Relaxed surfaces of Ga2Ti43O22 (P3m1)

Miller indices refer to the conventional cell with roughly a = 3.0 Å, c = 109.1 Å. A slab's termination, or an adsorbate's site, needn't be the most stable one. Unless it was free, the lattice is the bulk crystal's, which may come from another functional.

A (0001) slab (2 Ga, 22 O and 43 Ti atoms), relaxed in r2SCAN with the first 62 atoms held:
67
Lattice="2.9491 0 0 -1.4746 2.554 0 0 0 121.7473" pbc="T T F"
Ti 1.475 0.851 12.149
O 0 0 13.474
Ti 0 1.703 14.748
Ti 1.475 0.851 16.966
O 0 0 18.269
Ti 0 1.703 19.57
Ti 1.475 0.851 21.787
O 0 0 23.083
Ti 0 1.703 24.381
Ti 1.475 0.851 26.607
O 0 0 27.9
Ti 0 1.703 29.193
Ti 1.475 0.851 31.42
O 0 0 32.715
Ti 0 1.703 34.01
Ti 1.475 0.851 36.234
O 0 0 37.53
Ti 0 1.703 38.826
Ti 1.475 0.851 41.051
O 0 0 42.346
Ti 0 1.703 43.641
Ti 1.475 0.851 45.867
O 0 0 47.161
Ti 0 1.703 48.456
Ti 1.475 0.851 50.681
O 0 0 51.977
Ti 0 1.703 53.272
Ti 1.475 0.851 55.497
O 0 0 56.792
Ti 0 1.703 58.088
Ti 1.475 0.851 60.313
O 0 0 61.608
Ti 0 1.703 62.902
Ti 1.475 0.851 65.128
O 0 0 66.423
Ti 0 1.703 67.718
Ti 1.475 0.851 69.943
O 0 0 71.238
Ti 0 1.703 72.534
Ti 1.475 0.851 74.758
O 0 0 76.054
Ti 0 1.703 77.349
Ti 1.475 0.851 79.574
O 0 0 80.869
Ti 0 1.703 82.164
Ti 1.475 0.851 84.389
O 0 0 85.685
Ti 0 1.703 86.98
Ti 1.475 0.851 89.204
O 0 0 90.5
Ti 0 1.703 91.797
Ti 1.475 0.851 94.021
O 0 0 95.316
Ti 0 1.703 96.611
Ti 1.475 0.851 98.837
O 0 0 100.133
Ti 0 1.703 101.43
Ti 1.475 0.851 103.652
O 0 0 104.95
Ti 0 1.703 106.249
Ti 1.475 0.851 108.471
O 0 0 109.757
Ga 0 0 7.445
Ga 0 0 9.995
Ti 0 1.703 111.024
Ti 1.475 0.851 113.416
O 0 0 114.271
